Relaxed structures: amorphous Ti42Nb32Zr26 oxide

A learned potential made each cell by melting and quenching, and DFT then relaxed it at 0 K.

A cell of the glass, with its volume free (Nb10O67Ti13Zr8), relaxed in r2SCAN+rVV10:
98
Lattice="10.7816 0 0 0 10.7816 0 0 0 10.7816" pbc="T T T"
Ti 0.623 0.339 0.164
O 8.285 0.625 0.226
Zr 3.732 2.133 0.446
Ti 6.192 8.385 0.401
O 1.994 9.661 0.572
O 0.368 4.492 0.664
O 10.163 9.335 0.798
O 5.474 3.099 0.876
O 4.377 8.886 0.908
Zr 2.43 5.208 1.065
Ti 8.433 10.087 1.302
O 6.577 6.964 1.367
Nb 6.994 3.915 1.545
O 6.532 9.786 1.685
O 2.43 3.092 1.835
O 3.858 0.677 1.861
O 0.858 0.66 2.034
O 4.026 5.431 2.094
O 8.026 2.555 2.151
O 8.683 5.416 2.336
Ti 10.455 4.958 2.379
O 1.169 6.12 2.419
Ti 4.789 10.063 2.384
Ti 1.769 9.827 2.539
O 9.098 0.024 2.876
O 6.393 4.777 3.128
O 8.324 8.357 3.089
O 10.657 3.266 3.151
Nb 7.285 6.702 3.236
O 3.421 9.054 3.225
O 0.768 8.581 3.256
Zr 1.655 2.182 3.502
Zr 8.992 1.96 3.877
O 2.253 0.255 4.031
Zr 4.444 5.228 3.996
O 5.663 7.001 4.013
O 3.708 3.225 4.083
O 5.205 10.619 4.186
O 10.521 5.735 4.308
Ti 1.167 7.009 4.36
Ti 8.926 9.56 4.372
O 2.703 6.149 4.508
O 10.628 1.209 4.754
O 7.914 0.491 4.934
O 8.344 3.55 4.942
O 8.121 6.461 5.041
Nb 3.369 9.893 5.166
Ti 9.266 4.938 5.513
O 10.033 8.52 5.464
O 2.084 8.578 5.547
O 1.858 2.411 5.576
O 7.577 9.012 5.58
Ti 6.348 10.648 5.69
O 5.356 4.366 5.807
Zr 3.857 2.576 5.967
O 4.889 8.901 5.952
O 5.84 1.545 6.259
O 10.643 3.928 6.275
O 3.557 0.498 6.379
Ti 8.556 7.677 6.543
Ti 0.367 1.464 6.553
O 0.977 6.605 6.552
O 3.058 4.389 6.888
O 0.948 10.596 6.985
Nb 1.269 4.825 7.155
O 9.055 5.852 7.242
O 9.5 1.382 7.296
Zr 0.97 8.665 7.34
Ti 5.102 4.715 7.51
O 4.527 6.486 7.546
O 7.036 7.634 7.666
Nb 5.268 8.17 7.669
O 6.126 10.254 7.672
O 9.649 8.521 7.928
O 4.637 2.909 8.017
O 1.086 2.641 8.104
O 3.06 8.817 8.242
Nb 5.626 1.229 8.339
O 6.752 4.868 8.286
O 0.976 5.091 8.936
O 7.141 1.956 8.983
O 9.529 3.593 9.05
Nb 8.472 5.099 9.063
Zr 9.096 1.476 9.241
O 0.933 8.231 9.457
O 10.332 10.571 9.474
O 5.114 8.274 9.59
O 4.623 0.816 9.84
Nb 0.975 3.258 9.868
O 9.343 6.609 9.89
Nb 9.821 8.444 9.884
Nb 3.04 8.504 10.157
O 1.978 1.408 10.282
O 2.818 3.826 10.253
O 7.901 8.812 10.476
O 2.884 6.765 10.55
O 10.474 2.02 10.724
O 7.677 4.645 10.741

A cell of the glass, with its volume free (Nb10O67Ti13Zr8), relaxed in r2SCAN+rVV10:
98
Lattice="10.817 0 0 0 10.817 0 0 0 10.817" pbc="T T T"
O 2.67 3.543 0.067
O 6.028 5.579 0.21
Ti 4.192 4.528 0.374
O 3.353 6.161 0.436
Zr 9.097 10.394 0.356
O 7.267 0.173 0.494
O 10.813 7.457 0.725
O 7.788 3.302 0.915
Zr 9.705 3.011 1.268
O 8.35 6.261 1.547
O 5.637 1.484 1.55
O 2.226 9.859 1.636
Zr 6.919 4.738 1.95
O 4.912 4.027 1.961
Nb 9.694 7.275 2.189
O 9.64 9.409 2.154
O 3.084 1.944 2.49
O 9.347 1.274 2.578
O 0.599 3.212 2.64
Nb 4.989 1.912 3.1
O 8.87 3.99 3.135
O 10.8 6.139 3.126
O 6.312 5.947 3.631
Ti 2.743 10.004 3.554
Nb 10.185 10.648 3.601
O 4.303 0.033 3.722
O 1.132 0.646 3.688
Nb 1.896 2.571 3.807
O 6.418 3.305 3.753
O 3.163 8.312 3.82
O 8.599 7.745 3.86
O 6.556 0.841 4.148
Ti 10.392 4.679 4.186
Zr 8.203 2.229 4.264
O 3.855 3.331 4.336
O 6.012 8.661 4.638
O 0.176 9.174 4.673
O 1.283 4.19 4.844
Nb 7.182 7.211 4.848
O 9.098 0.315 4.925
Nb 5.241 4.559 5.015
O 10.038 2.894 5.081
O 4.243 6.063 5.392
Ti 5.886 10.453 5.399
O 9.53 5.535 5.551
O 2.57 9.999 5.609
Zr 3.617 7.945 5.747
O 1.883 1.964 5.907
O 6.958 5.377 5.874
O 4.682 0.752 6.191
O 7.592 2.435 6.16
Nb 0.759 9.207 6.466
Nb 0.44 3.068 6.6
O 5.169 3.651 6.618
O 7.892 7.526 6.676
O 1.816 7.717 6.679
O 7.299 10.494 6.7
O 4.974 8.999 6.788
Ti 3.088 0.68 7.026
Ti 8.444 5.509 7.079
O 9.88 1.586 7.244
O 1.025 4.71 7.246
Ti 8.014 1.296 7.448
O 1.152 10.786 7.504
O 10.113 8.831 7.646
O 9.399 4.031 7.681
O 3.596 2.176 8.193
Zr 7.903 9.041 8.222
Ti 5.496 3.389 8.391
O 6.861 4.846 8.408
O 4.156 7.116 8.402
O 3.424 10.287 8.391
O 9.528 6.296 8.621
O 6.738 1.946 8.727
O 0.681 2.799 8.652
Ti 4.809 9.05 8.709
O 8.79 0.079 8.911
Nb 10.79 4.75 8.947
O 6.468 7.772 8.936
Zr 10.772 0.875 8.977
O 4.432 4.789 9.135
O 6.14 10.233 9.131
Ti 5.842 6.08 9.288
O 1.204 6.163 9.4
O 1.792 8.499 9.462
Zr 10.639 7.878 9.605
Ti 2.907 6.993 9.735
Ti 3.219 2.092 9.994
O 1.77 0.944 10.131
O 8.738 8.64 10.092
O 5.066 2.748 10.277
O 0.179 9.938 10.278
Ti 5.947 0.94 10.394
O 3.94 8.666 10.403
Nb 2.436 9.99 10.633
O 4.091 0.448 10.666
O 10.411 4.277 10.703
O 9.918 1.453 10.814

A cell of the glass, with its volume free (Nb10O67Ti13Zr8), relaxed in r2SCAN+rVV10:
98
Lattice="10.599 0 0 0 10.599 0 0 0 10.599" pbc="T T T"
O 7.848 3.561 0.049
O 9.8 5.539 0.047
Nb 3.571 5.801 0.327
O 1.762 10.131 0.272
Nb 7.478 8.279 0.455
O 3.483 7.797 0.571
Nb 4.773 9.342 0.704
O 6.761 10.056 0.652
Nb 7.732 1.695 0.94
O 0.397 1.858 0.915
O 7.282 6.331 0.894
O 0.745 7.716 0.904
Ti 1.833 3.006 1.06
Nb 8.614 4.996 1.294
O 3.344 2.009 1.351
O 5.813 1.913 1.454
O 2.214 4.927 1.486
O 8.793 8.615 1.692
O 4.76 5.836 1.785
O 5.95 8.162 1.913
Nb 1.83 8.81 1.876
O 8.733 3.161 2.111
O 3.665 9.879 2.073
O 8.573 0.82 2.491
O 10.049 5.843 2.584
O 0.507 9.77 2.661
Ti 6.137 6.481 2.776
Ti 4.55 1.686 3.012
O 1.123 3.21 2.964
O 7.59 5.327 3.114
O 2.38 7.413 3.23
Zr 1.285 5.184 3.407
Zr 9.106 9.677 3.455
Zr 9.861 2.416 3.618
O 4.088 3.321 3.584
O 6.041 1.444 3.937
O 7.46 7.685 4.033
O 3.477 0.637 4.191
O 5.129 6.241 4.355
Zr 9.052 6.286 4.357
O 10.141 4.297 4.531
O 10.051 8.201 4.494
O 10.336 0.598 4.612
O 2.786 5.445 4.737
Ti 3.573 7.234 4.788
O 4.884 8.783 5.045
O 7.675 10.058 5.036
O 8.498 2.444 5.113
Ti 4.37 4.303 5.073
O 6.115 3.829 5.363
O 2.31 8.757 5.418
Ti 6.767 2.176 5.484
O 0.365 6.239 5.523
Ti 6.798 8.585 5.464
Nb 3.634 10.328 5.763
Ti 0.705 8.045 5.93
O 8.328 5.444 6.079
O 5.175 0.771 6.285
O 0.649 2.67 6.331
O 3.592 3.475 6.435
Nb 0.13 0.85 6.461
O 2.242 0.688 6.645
O 8.428 8.07 6.625
Zr 10.177 4.461 6.684
O 3.61 6.917 6.69
O 0.054 9.513 6.816
O 6.23 7.392 7.077
O 9.14 0.807 7.357
O 6.724 2.155 7.425
O 1.497 4.614 7.604
Ti 7.935 6.377 7.645
O 4.297 9.527 7.705
Zr 2.343 2.683 7.842
O 1.215 7.494 7.801
Ti 2.431 6.133 7.982
Zr 8.852 9.488 7.997
O 9.124 3.418 8.067
O 9.704 6.053 8.082
Nb 5.559 0.665 8.246
Ti 4.89 7.816 8.162
O 6.928 10.03 8.207
O 6.942 5.061 8.456
O 0.853 1.238 8.614
O 4.119 2.053 8.628
Ti 7.492 3.359 8.724
O 4.082 6.247 8.999
O 8.317 7.787 9.353
O 10.29 9.29 9.471
O 6.414 1.86 9.736
Zr 0.079 7.145 9.655
O 1.831 6.086 9.794
O 5.674 8.155 9.816
O 2.179 3.192 9.893
O 4.579 0.133 10.051
Nb 0.333 0.453 10.198
O 8.888 0.833 10.327
Ti 4.581 2.366 10.507
O 4.596 4.145 10.501

A cell of the glass, with its volume free (Nb10O67Ti13Zr8), relaxed in r2SCAN+rVV10:
98
Lattice="10.7577 0 0 0 10.7577 0 0 0 10.7577" pbc="T T T"
O 1.955 8.729 0.666
Zr 3.88 4.989 0.775
O 8.672 5.821 0.791
O 0.51 5.919 0.785
O 3.013 6.68 0.789
O 2.222 3.63 0.942
Zr 6.849 6.747 0.916
O 4.514 1.682 1.03
O 10.417 8.182 1.059
Zr 4.013 8.501 1.233
Ti 2.577 1.861 1.561
O 9.008 3.083 1.617
Zr 0.147 4.008 1.631
O 1.826 0.216 1.655
Ti 1.237 7.33 1.776
O 7.793 8.38 1.88
O 5.31 7.191 2.228
O 0.854 2.252 2.501
O 6.392 2.789 2.534
O 6.892 5.379 2.575
O 6.909 0.155 2.712
O 4.176 4.831 2.77
Nb 5.382 1.313 2.929
Nb 8.019 3.868 2.907
O 4.434 9.995 2.906
O 9.914 10.307 2.919
O 1.556 4.957 3.023
O 2.821 7.966 2.964
Nb 8.16 9.615 3.143
O 3.437 2.101 3.222
Ti 0.648 0.478 3.317
O 9.737 4.836 3.355
O 0.388 7.352 3.488
Nb 5.461 5.997 3.968
Ti 3.595 9.05 4.241
O 1.681 9.895 4.179
Zr 3.04 3.933 4.315
Ti 0.413 5.4 4.419
O 8.113 2.977 4.569
O 7.844 8.604 4.676
O 5.514 1.502 4.761
O 4.703 7.53 4.813
O 0.235 1.305 4.873
O 4.836 4.562 5.023
O 7.103 5.949 4.993
Ti 0.791 8.392 5.038
O 0.889 3.817 5.24
O 8.369 0.188 5.291
O 2.528 5.724 5.251
O 0.158 6.667 5.787
O 3.946 10.268 5.822
O 2.938 2.36 6.01
O 2.395 8.269 6.045
Nb 8.044 1.836 6.082
O 10.396 9.159 6.144
Nb 1.027 2.144 6.403
Nb 8.308 9.185 6.527
Zr 4.684 1.284 6.65
Ti 7.653 5.521 6.656
O 6.889 3.895 6.897
Nb 3.157 6.359 6.917
O 9.403 4.945 7.016
O 8.673 7.364 7.02
O 6.663 1.195 7.091
O 9.573 2.276 7.114
O 1.037 0.534 7.317
Ti 3.345 9.341 7.447
O 4.275 5.075 7.505
O 6.686 9.057 7.503
Ti 10.448 6.577 7.611
O 4.286 7.839 7.843
O 1.616 6.246 7.899
O 9.043 10.307 7.888
O 1.06 3.248 8.046
O 6.55 6.167 8.115
O 4.326 10.722 8.222
Ti 0.038 9.944 8.302
O 4.951 2.333 8.611
O 2.008 9.422 8.712
Zr 9.554 3.646 8.774
Zr 5.789 4.212 8.769
Ti 6.335 7.841 8.836
O 10.457 8.047 8.838
O 10.08 5.61 9.21
O 7.719 3.65 9.343
Ti 1.914 3.189 9.703
O 3.444 4.163 9.669
O 7.893 7.634 9.923
O 0.151 10.633 9.947
Nb 4.912 0.859 9.985
O 6.508 0.284 10.211
O 2.431 1.492 10.205
O 0.086 3.338 10.387
O 5.432 7.913 10.467
Ti 1.872 10.271 10.503
Nb 9.73 7.028 10.559
O 5.727 5.165 10.672
O 3.862 10.107 10.683

A cell of the glass, with its volume free (Nb10O67Ti13Zr8), relaxed in r2SCAN+rVV10:
98
Lattice="10.6029 0 0 0 10.6029 0 0 0 10.6029" pbc="T T T"
O 3.082 0.35 0.068
Ti 7.662 4.744 0.127
O 5.674 1.055 0.338
O 4.482 6.48 0.336
Ti 9.404 10.027 0.282
Zr 6.708 8.059 0.648
O 8.905 8.097 0.644
Nb 4.095 2.096 0.714
O 6.221 3.681 0.706
O 1.127 6.448 0.707
O 7.489 10.099 0.695
O 8.94 3.762 0.874
O 6.95 6.055 1.205
O 3.662 3.933 1.26
Ti 5.061 5.061 1.38
O 9.356 0.944 1.518
O 0.546 2.681 1.53
Zr 7.207 1.645 1.715
Zr 3.119 9.687 1.684
O 5.102 8.763 1.8
O 2.816 1.428 2.129
O 1.157 10.119 2.261
O 5.265 2.14 2.525
Nb 0.694 1.362 2.743
O 4.702 5.778 2.995
O 2.352 7.84 3.039
O 7.191 0.063 3.196
O 7.693 2.841 3.387
O 7.072 7.921 3.512
O 9.765 9.138 3.487
O 4.051 10.356 3.462
Nb 5.518 9.12 3.712
Zr 3.851 1.845 3.974
Nb 3.226 6.323 3.998
O 9.187 6.319 3.976
Ti 0.87 8.742 3.962
O 1.485 5.371 4.105
O 9.89 1.102 4.173
O 1.7 2.173 4.197
O 3.513 3.886 4.318
Ti 8.561 10.244 4.332
O 4.499 7.871 4.518
O 6.672 5.236 4.749
Ti 6.835 3.377 4.804
Nb 7.667 6.804 4.959
O 1.58 9.989 4.99
O 10.344 3.796 5.093
Ti 10.379 5.631 5.215
O 5.576 2.105 5.277
Nb 1.954 3.83 5.446
O 0.697 7.518 5.397
O 5.993 9.965 5.358
O 8.501 8.724 5.673
O 3.295 6.245 5.838
O 3.51 0.954 5.948
O 8.211 0.582 6.025
Zr 9.728 2.06 6.127
O 7.859 3.152 6.342
O 8.923 5.915 6.443
Nb 5.326 0.512 6.649
Ti 1.728 0.205 6.702
O 1.135 2.311 6.669
O 1.053 5.264 6.694
O 3.2 3.733 6.846
O 6.703 7.083 6.814
O 10.415 0.111 6.918
Zr 1.908 7.152 7.053
Ti 8.781 9.697 7.245
O 4.343 9.824 7.55
O 1.768 9.215 7.727
O 6.852 9.797 7.727
O 6.167 1.537 8.148
Ti 8.109 6.49 8.084
Zr 5.442 8.147 8.087
O 9.356 2.413 8.222
Ti 7.583 2.819 8.244
O 9.144 7.95 8.165
O 2.194 0.93 8.412
O 3.618 7.227 8.369
Zr 2.282 3.063 8.462
O 7.263 4.494 8.804
O 1.036 6.88 8.848
O 8.667 10.304 9.184
O 2.719 4.905 9.379
O 6.772 7.131 9.361
Ti 6.789 0.12 9.539
Ti 1.811 10.093 9.54
O 3.89 2.593 9.563
O 0.599 3.444 9.575
O 9.091 5.829 9.706
O 5.649 9.246 9.848
O 7.894 1.949 10.11
Nb 2.775 6.539 10.088
O 0.243 9.017 10.102
O 0.292 0.724 10.19
Nb 10.361 7.135 10.265
Nb 9.979 2.409 10.418
O 2.663 8.594 10.558

A cell of the glass, with its volume free (Nb10O67Ti13Zr8), relaxed in r2SCAN+rVV10:
98
Lattice="10.8003 0 0 0 10.8003 0 0 0 10.8003" pbc="T T T"
O 3.146 6.9 0.052
O 1.125 10.665 0.103
Ti 2.791 0.499 0.255
O 7.157 8.72 0.539
O 4.428 1.656 0.806
O 9.832 8.295 0.945
O 6.978 5.513 1.055
O 1.77 4.547 1.241
Zr 0.092 3.306 1.279
O 1.98 2.048 1.414
O 9.399 4.802 1.394
Zr 10.442 10.249 1.372
O 7.141 1.088 1.612
Ti 3.342 3.262 1.601
O 9.888 1.478 1.754
O 3.386 10.65 2.058
Ti 7.409 8.934 2.362
Zr 5.267 0.823 2.533
Nb 7.948 5.408 2.659
O 4.958 2.933 2.829
O 5.888 9.622 2.825
O 8.775 10.143 2.858
O 7.815 7.242 2.988
O 0.795 10.278 3.049
Ti 8.49 1.336 3.06
O 2.547 8.213 3.131
O 8.342 3.164 3.442
O 3.007 3.964 3.432
O 0.282 3.341 3.594
Nb 2.621 9.997 3.649
O 6.51 4.845 3.755
O 1.311 6.038 3.894
O 4.317 6.255 3.964
O 6.768 0.974 4.197
O 9.365 5.445 4.158
Nb 4.804 4.387 4.312
O 4.182 0.454 4.353
O 9.694 1.305 4.499
Ti 2.824 7.053 4.549
O 10.306 8.438 4.528
Nb 1.679 3.906 4.827
Nb 9.556 3.374 5.05
Nb 10.633 6.653 4.958
Ti 10.469 10.247 5.039
O 1.585 10.757 5.208
O 3.317 8.859 5.372
O 5.027 2.801 5.529
Nb 5.65 0.851 5.664
O 3.001 5.095 5.719
O 0.183 4.647 5.812
O 2.075 2.519 5.944
O 8.059 4.362 6.146
O 1.46 7.17 6.066
O 5.391 5.041 6.248
O 9.092 10.332 6.214
O 5.88 9.931 6.421
O 9.923 2.613 6.699
Ti 2.444 9.825 6.659
O 9.825 6.762 6.813
O 7.205 7.18 6.837
O 6.819 1.791 6.863
O 0.513 9.595 6.897
Ti 6.393 3.579 6.953
O 3.422 0.483 7.114
Ti 3.831 4.799 7.405
Ti 8.234 5.797 7.422
Ti 6.593 8.702 7.576
Ti 2.369 1.934 7.823
Zr 0.62 7.507 7.941
Zr 9.785 10.468 8.075
O 0.705 1.296 8.2
O 4.884 3.307 8.169
O 2.382 3.827 8.181
O 2.47 8.606 8.225
O 7 4.749 8.409
O 9.489 4.561 8.514
O 3.61 6.12 8.512
O 8.869 1.43 8.649
O 7.947 9.406 8.553
Nb 10.183 2.869 8.712
O 5.462 8.132 8.861
O 10.318 8.754 9.089
O 0.828 6.188 9.311
O 3.133 1.561 9.504
O 8.381 6.673 9.486
O 5.988 0.91 9.565
Nb 3.726 8.098 9.618
Ti 4.995 2.414 9.884
O 0.707 3.392 10.059
Zr 2.249 5.057 10.102
Zr 7.991 4.694 10.337
Nb 8.683 8.378 10.286
Zr 7.717 1.288 10.448
O 3.687 9.743 10.447
O 9.157 2.927 10.516
O 6.621 3.159 10.472
O 9.076 10.488 10.562
O 3.933 3.946 10.767
